Relaxed structures from a DFT study of Ti on Si's site at the single Shockley stacking fault (3,1) on (0001) in SiC (P63mc); 4H polytype

They can include metastable forms, forms that only their symmetry keeps from distorting, and reference structures, such as a clean host or a free molecule. Many lattices were held, and may come from another functional. Learned potentials proposed many of the starting structures, and made any amorphous part.

A periodic cell with the fault and a point defect at one site (144 C, 143 Si and 1 Ti atoms), relaxed in r2SCAN:
288
Lattice="9.2277 -5.3276 0 0 10.6552 0 -1.538 -0.8879 30.2142" pbc="T T T"
Si 4.615 -2.664 0.001
Si 7.691 -2.664 0.001
Si 0.001 0 0.001
Si 3.077 0 0.001
Si 6.153 0 0.001
Si 1.539 2.664 0.001
Si 4.615 2.664 0.001
Si 7.69 2.664 0.001
Si 0.001 5.328 0.001
Si 3.077 5.328 0.001
Si 6.153 5.328 0.001
Si 1.539 7.991 0.001
C 4.614 -2.664 1.894
C 7.69 -2.664 1.893
C 0.001 0 1.893
C 3.077 0 1.894
C 6.152 0 1.893
C 1.539 2.664 1.894
C 4.614 2.664 1.894
C 7.69 2.664 1.894
C 0.001 5.327 1.894
C 3.076 5.327 1.893
C 6.152 5.327 1.894
C 1.539 7.991 1.893
Si 7.691 -4.44 2.516
Si 3.076 -1.776 2.516
Si 6.152 -1.776 2.516
Si 1.539 0.888 2.516
Si 4.614 0.888 2.516
Si 7.69 0.888 2.516
Si 0 3.552 2.516
Si 3.076 3.552 2.516
Si 6.152 3.552 2.516
Si 1.539 6.215 2.516
Si 4.614 6.215 2.516
Si 0.001 8.879 2.516
C 7.69 -4.44 4.402
C 3.076 -1.776 4.402
C 6.152 -1.776 4.402
C 1.538 0.888 4.403
C 4.614 0.887 4.403
C 7.69 0.887 4.402
C 0 3.551 4.403
C 3.076 3.551 4.403
C 6.152 3.551 4.403
C 1.538 6.215 4.402
C 4.614 6.215 4.402
C 0 8.879 4.402
Si 6.152 -3.552 5.031
Si 1.538 -0.888 5.033
Si 4.614 -0.889 5.032
Si 7.69 -0.888 5.032
Si 0 1.775 5.033
Si 3.076 1.775 5.033
Si 6.152 1.775 5.033
Si 1.538 4.439 5.032
Si 4.614 4.439 5.033
Si 7.69 4.439 5.032
Si 0 7.103 5.031
Si 3.076 7.103 5.032
C 6.151 -3.552 6.922
C 1.537 -0.889 6.925
C 4.613 -0.889 6.925
C 7.689 -0.889 6.925
C -0.001 1.775 6.925
C 3.075 1.775 6.926
C 6.151 1.775 6.925
C 1.537 4.439 6.925
C 4.613 4.439 6.925
C 7.689 4.439 6.925
C -0.001 7.103 6.922
C 3.075 7.103 6.925
Si 7.688 -4.44 7.547
Si 3.075 -1.777 7.548
Si 6.151 -1.778 7.547
Si 1.537 0.887 7.548
Si 4.613 0.887 7.548
Si 7.69 0.888 7.547
Si -0.001 3.551 7.548
Si 3.075 3.551 7.548
Si 6.151 3.551 7.548
Si 1.536 6.216 7.547
Si 4.614 6.216 7.547
Si -0.001 8.878 7.547
C 7.687 -4.44 9.433
C 3.075 -1.777 9.435
C 6.152 -1.778 9.433
C 1.536 0.887 9.436
C 4.615 0.887 9.436
C 7.692 0.888 9.433
C -0.001 3.552 9.435
C 3.076 3.553 9.435
C 6.152 3.552 9.435
C 1.536 6.217 9.433
C 4.615 6.217 9.433
C -0.001 8.877 9.433
Si 4.614 -2.663 10.066
Si 7.69 -2.665 10.067
Si -0.005 -0.003 10.06
Si 3.076 -0.001 10.064
Si 6.157 -0.003 10.059
Si 1.537 2.664 10.065
Si 4.615 2.664 10.064
Si 7.689 2.663 10.067
Si 0.001 5.327 10.066
Si 3.076 5.333 10.059
Si 6.15 5.328 10.067
Si 1.537 7.992 10.066
C -0.01 -0.006 11.947
C 6.163 -0.006 11.946
C 3.076 5.339 11.947
C 4.615 -2.661 11.961
C 7.692 -2.666 11.961
C 3.076 0 11.959
C 1.538 2.664 11.959
C 4.615 2.664 11.959
C 7.688 2.662 11.961
C 0.003 5.327 11.961
C 6.149 5.327 11.961
C 1.537 7.994 11.961
Si 7.687 -4.442 12.586
Si 3.076 -1.775 12.587
Si 6.155 -1.777 12.585
Si 1.526 0.881 12.568
Si 4.627 0.881 12.568
Si 7.693 0.886 12.585
Si 0.001 3.551 12.587
Si 3.076 3.566 12.568
Si 6.152 3.551 12.587
Si 1.539 6.219 12.586
Si 4.614 6.219 12.586
Si -0.003 8.878 12.586
C 1.446 0.835 14.437
C 4.707 0.835 14.436
C 3.077 3.659 14.437
C 7.676 -4.442 14.477
C 3.077 -1.776 14.476
C 6.163 -1.787 14.476
C 7.705 0.885 14.476
C 0.001 3.552 14.477
C 6.153 3.552 14.476
C 1.534 6.23 14.477
C 4.619 6.23 14.476
C -0.009 8.869 14.477
Si 6.152 -3.551 15.104
Si 1.527 -0.904 15.102
Si 4.626 -0.904 15.102
Si 7.692 -0.888 15.103
Si -0.019 1.774 15.103
Ti 3.077 1.776 15.103
Si 6.173 1.774 15.102
Si 7.689 4.44 15.103
Si 1.53 4.458 15.102
Si 4.624 4.458 15.102
Si 0.001 7.104 15.104
Si 3.076 7.105 15.103
C 6.152 -3.551 16.994
C 1.538 -0.889 16.994
C 4.616 -0.89 16.994
C 7.691 -0.888 16.993
C -0.001 1.777 16.995
C 6.155 1.777 16.994
C 1.538 4.441 16.994
C 4.616 4.441 16.994
C 7.691 4.44 16.993
C 0.001 7.104 16.994
C 3.077 7.103 16.993
C 3.077 1.776 17.11
Si 4.615 -2.666 17.626
Si 7.688 -2.663 17.626
Si 0.001 0 17.625
Si 3.077 -0.011 17.643
Si 6.153 0 17.625
Si 1.529 2.67 17.643
Si 4.625 2.67 17.643
Si 7.693 2.665 17.626
Si 0 5.329 17.626
Si 3.077 5.328 17.626
Si 6.154 5.33 17.626
Si 1.538 7.99 17.626
C 4.614 -2.666 19.519
C 7.689 -2.663 19.519
C 0.001 0.001 19.52
C 3.076 -0.011 19.534
C 6.151 0 19.519
C 1.529 2.669 19.534
C 4.624 2.669 19.534
C 7.692 2.664 19.519
C -0.001 5.329 19.519
C 3.076 5.326 19.52
C 6.154 5.329 19.519
C 1.538 7.99 19.519
Si 6.152 -3.552 20.148
Si 7.689 -0.888 20.149
Si 3.076 1.775 20.146
Si 7.691 4.44 20.148
Si 0 7.103 20.149
Si 3.076 7.102 20.148
Si 1.536 -0.892 20.153
Si 4.616 -0.892 20.154
Si -0.004 1.776 20.154
Si 6.156 1.776 20.154
Si 1.536 4.443 20.154
Si 4.616 4.443 20.153
C 6.152 -3.552 22.041
C 1.536 -0.889 22.045
C 4.615 -0.89 22.045
C 7.69 -0.889 22.042
C -0.002 1.774 22.045
C 3.076 1.775 22.041
C 6.153 1.774 22.045
C 1.538 4.441 22.045
C 4.613 4.441 22.045
C 7.689 4.439 22.041
C 0 7.103 22.042
C 3.076 7.104 22.041
Si 4.614 -2.665 22.666
Si 7.689 -2.664 22.667
Si -0.001 -0.001 22.668
Si 3.076 0 22.665
Si 6.153 -0.001 22.667
Si 1.538 2.663 22.665
Si 4.614 2.663 22.665
Si 7.69 2.664 22.666
Si 0 5.328 22.666
Si 3.076 5.329 22.668
Si 6.152 5.328 22.666
Si 1.537 7.99 22.667
C 4.614 -2.665 24.553
C 7.689 -2.664 24.553
C 0 -0.001 24.554
C 3.076 0 24.552
C 6.152 -0.001 24.553
C 1.538 2.664 24.552
C 4.614 2.663 24.552
C 7.69 2.664 24.553
C 0 5.327 24.553
C 3.076 5.328 24.554
C 6.152 5.328 24.553
C 1.538 7.991 24.553
Si 7.69 -4.44 25.183
Si 3.076 -1.776 25.182
Si 6.152 -1.776 25.183
Si 1.538 0.888 25.182
Si 4.614 0.888 25.182
Si 7.69 0.888 25.183
Si 0 3.551 25.182
Si 3.076 3.551 25.182
Si 6.152 3.551 25.182
Si 1.538 6.215 25.183
Si 4.614 6.215 25.183
Si 0 8.879 25.183
C 7.69 -4.44 27.076
C 3.077 -1.776 27.075
C 6.152 -1.776 27.076
C 1.539 0.888 27.075
C 4.614 0.888 27.075
C 7.69 0.888 27.076
C 0.001 3.552 27.075
C 3.076 3.552 27.075
C 6.152 3.552 27.075
C 1.538 6.215 27.076
C 4.615 6.215 27.076
C 0.001 8.879 27.076
Si 4.614 -2.664 27.699
Si 7.69 -2.664 27.699
Si 0.001 0 27.698
Si 3.077 0 27.698
Si 6.152 0 27.698
Si 1.539 2.664 27.698
Si 4.614 2.664 27.698
Si 7.69 2.664 27.699
Si 0.001 5.327 27.698
Si 3.077 5.327 27.698
Si 6.152 5.327 27.698
Si 1.539 7.991 27.699
C 4.615 -2.664 29.585
C 7.691 -2.664 29.585
C 0.001 0 29.585
C 3.077 0 29.585
C 6.153 0 29.585
C 1.539 2.664 29.585
C 4.615 2.664 29.585
C 7.691 2.664 29.585
C 0.001 5.328 29.585
C 3.077 5.328 29.585
C 6.153 5.327 29.585
C 1.539 7.992 29.585

A periodic cell with the fault and a point defect at one site (144 C, 143 Si and 1 Ti atoms), relaxed in r2SCAN:
288
Lattice="9.2277 -5.3276 0 0 10.6552 0 -1.538 -0.8879 30.2142" pbc="T T T"
Si 4.615 -2.664 0.002
Si 7.691 -2.664 0.002
Si 0.001 -0.001 0.002
Si 3.077 -0.001 0.002
Si 6.153 -0.001 0.002
Si 1.539 2.663 0.002
Si 4.615 2.663 0.002
Si 7.691 2.663 0.002
Si 0.001 5.327 0.002
Si 3.077 5.327 0.002
Si 6.153 5.327 0.002
Si 1.539 7.991 0.002
C 4.615 -2.664 1.895
C 7.691 -2.664 1.895
C 0.001 0 1.895
C 3.077 0 1.895
C 6.153 -0.001 1.895
C 1.539 2.663 1.895
C 4.615 2.663 1.895
C 7.691 2.663 1.895
C 0.001 5.327 1.895
C 3.077 5.327 1.895
C 6.153 5.327 1.895
C 1.539 7.991 1.895
Si 7.691 -4.44 2.518
Si 3.077 -1.776 2.517
Si 6.153 -1.777 2.518
Si 1.539 0.887 2.518
Si 4.614 0.887 2.518
Si 7.69 0.887 2.518
Si 0.001 3.551 2.517
Si 3.077 3.551 2.517
Si 6.152 3.551 2.518
Si 1.539 6.215 2.518
Si 4.615 6.215 2.517
Si 0.001 8.879 2.518
C 7.69 -4.441 4.404
C 3.076 -1.777 4.404
C 6.152 -1.777 4.404
C 1.538 0.887 4.404
C 4.614 0.887 4.404
C 7.69 0.887 4.404
C 0 3.551 4.404
C 3.076 3.551 4.404
C 6.152 3.551 4.404
C 1.538 6.215 4.404
C 4.614 6.215 4.404
C 0 8.879 4.404
Si 6.152 -3.553 5.034
Si 1.538 -0.889 5.034
Si 4.614 -0.889 5.034
Si 7.69 -0.889 5.034
Si 0 1.775 5.034
Si 3.076 1.775 5.034
Si 6.152 1.775 5.034
Si 1.538 4.439 5.034
Si 4.614 4.439 5.034
Si 7.69 4.439 5.034
Si 0 7.103 5.034
Si 3.076 7.103 5.034
C 6.151 -3.553 6.927
C 1.537 -0.889 6.927
C 4.613 -0.889 6.926
C 7.689 -0.889 6.926
C -0.001 1.775 6.927
C 3.075 1.775 6.927
C 6.151 1.775 6.926
C 1.537 4.439 6.926
C 4.613 4.439 6.926
C 7.689 4.439 6.927
C -0.001 7.103 6.927
C 3.075 7.103 6.926
Si 7.689 -4.441 7.549
Si 3.076 -1.777 7.549
Si 6.151 -1.776 7.549
Si 1.537 0.887 7.549
Si 4.613 0.887 7.549
Si 7.689 0.887 7.549
Si -0.001 3.551 7.55
Si 3.075 3.551 7.549
Si 6.151 3.551 7.55
Si 1.538 6.215 7.549
Si 4.613 6.214 7.549
Si -0.001 8.879 7.549
C 7.69 -4.44 9.436
C 3.076 -1.777 9.436
C 6.152 -1.776 9.436
C 1.538 0.887 9.436
C 4.614 0.887 9.436
C 7.689 0.887 9.436
C 0 3.552 9.436
C 3.075 3.551 9.436
C 6.151 3.551 9.436
C 1.538 6.215 9.436
C 4.613 6.214 9.436
C 0 8.879 9.436
Si 4.615 -2.665 10.065
Si 7.69 -2.664 10.066
Si 0 -0.001 10.067
Si 3.076 -0.001 10.066
Si 6.152 -0.001 10.067
Si 1.538 2.663 10.066
Si 4.612 2.662 10.065
Si 7.69 2.663 10.066
Si 0 5.329 10.065
Si 3.076 5.327 10.067
Si 6.152 5.327 10.066
Si 1.538 7.991 10.066
C 4.618 -2.667 11.957
C 7.691 -2.664 11.959
C 0.001 -0.001 11.96
C 3.077 -0.001 11.959
C 6.152 -0.001 11.962
C 1.538 2.664 11.959
C 4.611 2.661 11.957
C 7.689 2.663 11.959
C 0.001 5.332 11.957
C 3.076 5.327 11.962
C 6.152 5.326 11.959
C 1.539 7.991 11.959
Si 7.69 -4.44 12.582
Si 3.081 -1.779 12.577
Si 6.154 -1.777 12.584
Si 1.539 0.888 12.582
Si 4.613 0.887 12.584
Si 7.69 0.889 12.584
Si 6.148 3.549 12.577
Si 0.001 3.557 12.577
Si 3.075 3.551 12.585
Si 1.539 6.217 12.584
Si 4.616 6.214 12.585
Si 0 8.878 12.582
C 7.691 -4.44 14.472
C 3.087 -1.782 14.459
C 6.156 -1.777 14.474
C 1.539 0.888 14.471
C 4.613 0.886 14.474
C 7.69 0.891 14.474
C 6.143 3.546 14.459
C 0.001 3.563 14.459
C 3.074 3.551 14.474
C 1.54 6.218 14.474
C 4.617 6.213 14.474
C 0.001 8.879 14.472
Si 6.154 -3.553 15.101
Si 1.551 -0.895 15.083
Si 4.618 -0.891 15.099
Si 7.691 -0.884 15.099
Si 0.001 1.789 15.083
Si 3.076 1.775 15.101
Si 6.149 1.774 15.099
Si 1.539 4.443 15.099
Si 4.612 4.437 15.099
Si 7.679 4.433 15.084
Si 0.001 7.104 15.101
Si 3.081 7.102 15.099
C 6.154 -3.553 16.992
C 1.632 -0.942 16.952
C 4.63 -0.892 16.989
C 7.686 -0.873 16.989
C 3.077 1.775 16.992
C 6.142 1.764 16.989
C 0.001 1.883 16.952
C 4.599 4.436 16.989
C 7.597 4.385 16.953
C 1.544 4.454 16.989
C 0.001 7.104 16.992
C 3.088 7.091 16.989
Si 4.616 -2.666 17.621
Si 7.684 -2.644 17.62
Ti 0 -0.001 17.627
Si 3.098 -0.005 17.62
Si 6.153 -0.001 17.622
Si 7.677 2.647 17.62
Si 1.546 2.683 17.62
Si 4.613 2.662 17.621
Si 0.001 5.329 17.621
Si 3.077 5.327 17.622
Si 6.132 5.323 17.62
Si 1.553 7.975 17.62
C 4.615 -2.665 19.516
C 7.69 -2.661 19.517
C 3.08 -0.002 19.517
C 6.152 -0.001 19.516
C 1.539 2.667 19.517
C 4.614 2.663 19.516
C 7.687 2.661 19.517
C 0.001 5.327 19.516
C 3.077 5.327 19.516
C 6.149 5.325 19.517
C 1.542 7.988 19.517
C 0 -0.001 19.625
Si 6.152 -3.553 20.146
Si 4.617 -0.89 20.148
Si 7.69 -0.886 20.148
Si 3.077 1.775 20.146
Si 6.15 1.773 20.148
Si 1.539 4.442 20.148
Si 4.612 4.438 20.148
Si 0.001 7.102 20.146
Si 3.079 7.101 20.148
Si 1.551 -0.896 20.163
Si 0.001 1.789 20.163
Si 7.678 4.432 20.163
C 6.153 -3.554 22.041
C 4.616 -0.89 22.041
C 7.69 -0.887 22.041
C 3.075 1.774 22.041
C 6.15 1.773 22.041
C 1.538 4.44 22.041
C 4.612 4.438 22.041
C 0 7.104 22.041
C 3.078 7.101 22.041
C 1.547 -0.894 22.054
C 0 1.785 22.054
C 7.681 4.433 22.054
Si 4.615 -2.666 22.665
Si 7.688 -2.662 22.67
Si 0 -0.001 22.662
Si 3.08 -0.002 22.67
Si 6.152 -0.001 22.666
Si 1.54 2.666 22.67
Si 4.613 2.662 22.665
Si 7.688 2.66 22.67
Si 0 5.327 22.665
Si 3.076 5.326 22.666
Si 6.148 5.326 22.67
Si 1.54 7.987 22.67
C 4.614 -2.665 24.552
C 7.688 -2.664 24.555
C 0 -0.001 24.551
C 3.078 0 24.555
C 6.152 -0.001 24.553
C 1.54 2.664 24.555
C 4.614 2.663 24.552
C 7.69 2.661 24.555
C 0 5.326 24.552
C 3.076 5.326 24.553
C 6.15 5.328 24.555
C 1.538 7.988 24.555
Si 7.69 -4.441 25.183
Si 3.076 -1.777 25.184
Si 6.151 -1.776 25.184
Si 1.538 0.887 25.183
Si 4.615 0.888 25.184
Si 7.69 0.886 25.184
Si 0 3.551 25.184
Si 3.077 3.551 25.184
Si 6.152 3.551 25.184
Si 1.538 6.213 25.184
Si 4.613 6.215 25.184
Si 0 8.878 25.183
C 7.69 -4.44 27.076
C 3.077 -1.777 27.077
C 6.152 -1.776 27.077
C 1.539 0.887 27.076
C 4.615 0.888 27.077
C 7.691 0.887 27.077
C 0.001 3.551 27.077
C 3.077 3.551 27.077
C 6.153 3.551 27.077
C 1.539 6.214 27.077
C 4.614 6.215 27.077
C 0.001 8.879 27.076
Si 4.614 -2.664 27.7
Si 7.69 -2.665 27.699
Si 0.001 -0.001 27.699
Si 3.077 -0.001 27.699
Si 6.153 -0.001 27.7
Si 1.539 2.663 27.699
Si 4.615 2.663 27.7
Si 7.691 2.663 27.699
Si 0.001 5.326 27.7
Si 3.077 5.327 27.7
Si 6.152 5.327 27.699
Si 1.539 7.99 27.699
C 4.615 -2.664 29.587
C 7.691 -2.664 29.586
C 0.001 -0.001 29.586
C 3.077 -0.001 29.586
C 6.153 -0.001 29.587
C 1.539 2.663 29.586
C 4.615 2.663 29.587
C 7.691 2.663 29.586
C 0.001 5.327 29.587
C 3.077 5.327 29.587
C 6.153 5.327 29.586
C 1.539 7.991 29.586

A periodic cell with the fault and a point defect at one site (144 C, 143 Si and 1 Ti atoms), relaxed in r2SCAN:
288
Lattice="9.2277 -5.3276 0 0 10.6552 0 -1.538 -0.8879 30.2142" pbc="T T T"
Si 4.614 -2.664 0
Si 7.69 -2.664 0
Si 0.001 0 0
Si 3.076 0 0
Si 6.152 0 0
Si 1.538 2.663 0
Si 4.614 2.664 0
Si 7.69 2.664 0
Si 0 5.327 0
Si 3.076 5.327 0
Si 6.152 5.327 0
Si 1.538 7.991 0
C 4.614 -2.664 1.893
C 7.69 -2.664 1.893
C 0 0 1.893
C 3.076 0 1.893
C 6.152 0 1.893
C 1.538 2.663 1.893
C 4.614 2.664 1.893
C 7.69 2.664 1.893
C 0 5.327 1.893
C 3.076 5.327 1.893
C 6.152 5.328 1.893
C 1.538 7.991 1.893
Si 7.69 -4.44 2.516
Si 3.076 -1.776 2.516
Si 6.152 -1.776 2.515
Si 1.538 0.888 2.516
Si 4.614 0.888 2.516
Si 7.69 0.888 2.515
Si 0 3.551 2.516
Si 3.076 3.551 2.516
Si 6.152 3.552 2.515
Si 1.538 6.215 2.515
Si 4.614 6.215 2.515
Si 0 8.879 2.516
C 7.69 -4.44 4.403
C 3.075 -1.776 4.403
C 6.151 -1.776 4.401
C 1.538 0.888 4.403
C 4.613 0.888 4.404
C 7.689 0.887 4.401
C 0 3.551 4.403
C 3.076 3.551 4.403
C 6.152 3.551 4.401
C 1.537 6.215 4.401
C 4.613 6.215 4.401
C 0 8.879 4.403
Si 6.15 -3.552 5.031
Si 1.538 -0.887 5.035
Si 4.614 -0.889 5.032
Si 7.688 -0.888 5.031
Si 0 1.775 5.035
Si 3.075 1.775 5.035
Si 6.152 1.776 5.031
Si 1.537 4.439 5.032
Si 4.614 4.439 5.031
Si 7.689 4.439 5.032
Si 0 7.102 5.031
Si 3.075 7.102 5.031
C 6.149 -3.551 6.923
C 1.537 -0.888 6.93
C 4.613 -0.888 6.925
C 7.687 -0.888 6.923
C 0 1.775 6.93
C 3.074 1.775 6.93
C 6.153 1.777 6.923
C 1.537 4.439 6.925
C 4.615 4.44 6.923
C 7.689 4.439 6.925
C 0 7.101 6.923
C 3.075 7.101 6.923
Si 7.685 -4.439 7.546
Si 3.076 -1.78 7.546
Si 6.15 -1.776 7.549
Si 4.617 0.889 7.546
Si 7.689 0.887 7.548
Si -0.004 3.554 7.546
Si 3.078 3.554 7.546
Si 6.152 3.552 7.55
Si 1.537 6.214 7.549
Si 4.613 6.215 7.548
Si -0.001 8.875 7.546
Si 1.537 0.887 7.559
C 7.682 -4.437 9.43
C 3.077 -1.784 9.43
C 6.15 -1.776 9.438
C 4.621 0.891 9.43
C 7.689 0.888 9.435
C -0.007 3.557 9.43
C 3.082 3.556 9.43
C 6.152 3.552 9.438
C 1.538 6.214 9.438
C 4.613 6.215 9.435
C -0.002 8.871 9.43
C 1.537 0.888 9.464
Si 4.615 -2.668 10.07
Si 7.689 -2.663 10.067
Si -0.024 -0.014 10.057
Si 3.099 -0.013 10.057
Si 6.156 0 10.07
Si 1.538 2.69 10.058
Si 4.615 2.664 10.067
Si 7.687 2.66 10.07
Si -0.002 5.331 10.07
Si 3.078 5.331 10.07
Si 6.147 5.328 10.07
Si 1.538 7.99 10.067
C -0.111 -0.064 11.922
C 3.187 -0.064 11.922
C 1.538 2.791 11.922
C 4.625 -2.679 11.965
C 7.69 -2.664 11.963
C 6.17 -0.003 11.965
C 7.678 2.649 11.965
C 4.614 2.664 11.963
C -0.007 5.345 11.965
C 3.083 5.345 11.965
C 6.134 5.325 11.965
C 1.538 7.992 11.963
Ti 1.537 0.887 12.535
Si 7.665 -4.442 12.59
Si 3.09 -1.796 12.59
Si 6.153 -1.776 12.589
Si 4.639 0.886 12.589
Si 7.69 0.888 12.594
Si -0.011 3.574 12.59
Si 3.087 3.574 12.589
Si 6.151 3.551 12.589
Si 1.538 6.217 12.589
Si 4.614 6.216 12.594
Si -0.014 8.859 12.589
C 7.687 -4.439 14.48
C 3.078 -1.779 14.48
C 6.152 -1.775 14.479
C 4.618 0.889 14.479
C 7.691 0.888 14.482
C -0.002 3.555 14.48
C 3.079 3.555 14.479
C 6.152 3.552 14.479
C 1.539 6.216 14.479
C 4.614 6.216 14.482
C -0.001 8.877 14.48
C 1.539 0.888 14.559
Si 6.15 -3.55 15.108
Si 1.538 -0.894 15.114
Si 4.615 -0.888 15.105
Si 7.689 -0.886 15.108
Si -0.005 1.78 15.114
Si 3.083 1.78 15.114
Si 6.154 1.777 15.108
Si 1.539 4.441 15.105
Si 4.616 4.441 15.108
Si 7.69 4.44 15.105
Si 0.001 7.102 15.108
Si 3.077 7.102 15.108
C 6.151 -3.55 16.996
C 1.539 -0.895 17.003
C 4.614 -0.887 16.994
C 7.689 -0.887 16.996
C -0.006 1.78 17.003
C 3.084 1.78 17.003
C 6.154 1.777 16.996
C 1.539 4.44 16.994
C 4.616 4.44 16.996
C 7.691 4.44 16.994
C 0.001 7.102 16.996
C 3.076 7.103 16.996
Si 4.613 -2.663 17.625
Si 7.687 -2.661 17.63
Si 0.001 0.001 17.626
Si 3.076 0 17.626
Si 6.152 0.001 17.625
Si 1.539 2.664 17.626
Si 4.618 2.666 17.63
Si 7.692 2.664 17.625
Si 0 5.327 17.625
Si 3.077 5.327 17.625
Si 6.153 5.329 17.625
Si 1.539 7.988 17.63
C 4.613 -2.664 19.518
C 7.688 -2.663 19.521
C 0 0 19.519
C 3.076 0 19.519
C 6.151 0 19.518
C 1.538 2.664 19.519
C 4.616 2.665 19.522
C 7.691 2.664 19.518
C 0 5.327 19.518
C 3.076 5.327 19.518
C 6.153 5.328 19.518
C 1.538 7.989 19.521
Si 6.151 -3.552 20.148
Si 1.538 -0.889 20.147
Si 4.614 -0.888 20.147
Si 7.689 -0.887 20.148
Si 0 1.776 20.147
Si 3.077 1.776 20.147
Si 6.153 1.776 20.148
Si 1.538 4.439 20.147
Si 4.615 4.44 20.148
Si 7.69 4.44 20.147
Si 0 7.102 20.148
Si 3.076 7.103 20.148
C 6.151 -3.552 22.04
C 1.537 -0.889 22.04
C 4.613 -0.889 22.04
C 7.689 -0.888 22.04
C -0.001 1.775 22.04
C 3.075 1.775 22.04
C 6.152 1.775 22.041
C 1.538 4.439 22.04
C 4.613 4.439 22.04
C 7.689 4.439 22.04
C -0.001 7.103 22.04
C 3.076 7.103 22.04
Si 4.613 -2.664 22.664
Si 7.689 -2.664 22.663
Si -0.001 0 22.663
Si 3.075 -0.001 22.663
Si 6.151 -0.001 22.664
Si 1.537 2.663 22.663
Si 4.613 2.663 22.663
Si 7.689 2.663 22.664
Si 0 5.327 22.664
Si 3.076 5.327 22.664
Si 6.151 5.327 22.664
Si 1.538 7.991 22.663
C 4.613 -2.664 24.551
C 7.689 -2.664 24.55
C -0.001 -0.001 24.55
C 3.075 -0.001 24.55
C 6.151 -0.001 24.551
C 1.537 2.663 24.55
C 4.613 2.663 24.55
C 7.689 2.663 24.551
C -0.001 5.327 24.551
C 3.075 5.327 24.551
C 6.151 5.327 24.551
C 1.537 7.991 24.55
Si 7.689 -4.44 25.181
Si 3.075 -1.776 25.18
Si 6.151 -1.777 25.181
Si 1.538 0.887 25.18
Si 4.613 0.887 25.181
Si 7.689 0.887 25.181
Si 0 3.551 25.18
Si 3.075 3.551 25.181
Si 6.151 3.551 25.181
Si 1.537 6.215 25.181
Si 4.613 6.215 25.181
Si 0 8.879 25.181
C 7.689 -4.44 27.074
C 3.076 -1.777 27.074
C 6.152 -1.777 27.074
C 1.538 0.887 27.074
C 4.613 0.887 27.074
C 7.689 0.887 27.074
C 0 3.551 27.074
C 3.076 3.551 27.074
C 6.151 3.551 27.074
C 1.538 6.215 27.074
C 4.614 6.215 27.074
C 0 8.879 27.074
Si 4.614 -2.664 27.697
Si 7.69 -2.664 27.697
Si 0 -0.001 27.697
Si 3.076 -0.001 27.697
Si 6.151 -0.001 27.697
Si 1.538 2.663 27.697
Si 4.614 2.663 27.697
Si 7.69 2.663 27.697
Si 0 5.327 27.697
Si 3.076 5.327 27.697
Si 6.152 5.327 27.697
Si 1.538 7.991 27.697
C 4.614 -2.664 29.584
C 7.69 -2.664 29.584
C 0 0 29.584
C 3.076 0 29.584
C 6.152 0 29.584
C 1.538 2.663 29.584
C 4.614 2.664 29.584
C 7.69 2.664 29.584
C 0 5.327 29.584
C 3.076 5.327 29.584
C 6.152 5.327 29.584
C 1.538 7.991 29.584
